Relaxed structures from a DFT study of the aqueous half-reaction [Sn(H2PO4)(OH)3(H2O)2] + 2 e⁻ ⇌ [Sn(HPO4)(OH)2]²⁻ + 3 H2O; ligand, in any protonation state: phosphate

They can include metastable forms and fragments. Learned potentials proposed many of the starting structures.

A dissolved species (3 H, 6 O, 1 P and 1 Sn atoms, charge -2, singlet), relaxed in B3LYP-D4 in a continuum of water:
11
pbc="F F F"
Sn -0.858 1.531 1.141
O -0.436 1.029 -0.947
P 0.45 -0.179 -1.421
O 1.834 -0.086 -0.797
O 0.419 -0.337 -2.921
O -0.3 -1.483 -0.803
O -1.139 -0.577 1.508
O 1.175 1.325 1.597
H 1.583 0.815 0.862
H -2.077 -0.772 1.66
H -0.651 -1.266 0.121

A dissolved species (1 H, 5 O, 1 P and 1 Sn atoms, charge -2, singlet), relaxed in B3LYP-D4 in a continuum of water:
8
pbc="F F F"
Sn -1.486 -0.682 0.995
O -0.949 0.813 -0.524
P 0.554 1.056 -0.036
O 0.56 0.088 1.236
O 1.542 0.568 -1.084
O 0.76 2.502 0.383
O -0.866 -2.29 -0.2
H -0.115 -2.054 -0.769

A dissolved species (3 H, 6 O, 1 P and 1 Sn atoms, charge -2, singlet), relaxed in B3LYP-D4 in a continuum of water:
11
pbc="F F F"
Sn -0.689 -0.137 1.756
O -1.237 0.287 -0.315
P -0.63 -0.299 -1.638
O 0.978 -0.116 -1.455
O -1.015 0.544 -2.833
O -0.931 -1.781 -1.758
O 1.272 -0.676 1.087
O 0.069 1.82 1.924
H -0.479 2.348 2.525
H 1.43 -1.624 1.219
H 1.233 -0.366 -0.511

A dissolved species (3 H, 6 O, 1 P and 1 Sn atoms, charge -2, singlet), relaxed in B3LYP-D4 in a continuum of water:
11
pbc="F F F"
Sn 0.718 1.63 0.596
O -0.75 0.11 1.084
P -0.71 -1.438 0.822
O -2.087 -2.045 0.959
O -0.311 -1.563 -0.751
O 0.381 -2.094 1.646
O -0.742 2.425 -0.699
O 1.401 0.389 -1.023
H -0.617 3.381 -0.801
H 0.406 -0.885 -0.968
H 2.311 0.09 -0.865

A dissolved species with 12 outer waters (27 H, 18 O, 1 P and 1 Sn atoms, charge -2, singlet), relaxed in B3LYP-D4 in a continuum of water:
47
pbc="F F F"
Sn -0.814 2.006 1.149
O -0.587 0.797 -0.686
P -0.332 -0.741 -0.734
O 0.927 -1.09 0.046
O -0.344 -1.258 -2.16
O -1.596 -1.396 0.019
O -1.845 0.287 1.978
O 1.049 1.197 1.766
H 1.154 0.321 1.334
H -2.765 0.509 2.192
H -1.798 -0.845 0.851
O 0.925 2.545 -4.162
H 0.836 2.549 -5.127
H 1.264 1.637 -3.938
O -2.433 -1.359 6.071
H -1.79 -1.206 5.333
H -2.653 -0.472 6.392
O 2.983 2.444 0.381
H 3.736 2.602 0.97
H 2.28 2.033 0.96
O -1.5 2.282 -2.814
H -1.189 1.767 -2.033
H -0.677 2.447 -3.329
O 1.772 0.064 -3.469
H 2.352 0.133 -2.672
H 0.982 -0.408 -3.121
O 0.819 -2.688 2.279
H 0.846 -2.135 1.463
H 0.301 -2.148 2.916
O 1.235 -3.417 -2.74
H 2.096 -3.025 -2.947
H 0.664 -2.642 -2.515
O -2.326 -0.223 -3.75
H -1.599 -0.672 -3.253
H -2.146 0.726 -3.561
O -0.663 -1.009 4.011
H 0.059 -0.389 4.271
H -1.132 -0.528 3.274
O 3.158 0.051 -1.072
H 3.191 0.924 -0.62
H 2.394 -0.405 -0.639
O -3.963 -0.915 -1.558
H -3.502 -0.648 -2.386
H -3.221 -1.123 -0.956
O 1.405 0.801 4.368
H 1.149 1.615 4.827
H 1.3 1.006 3.392
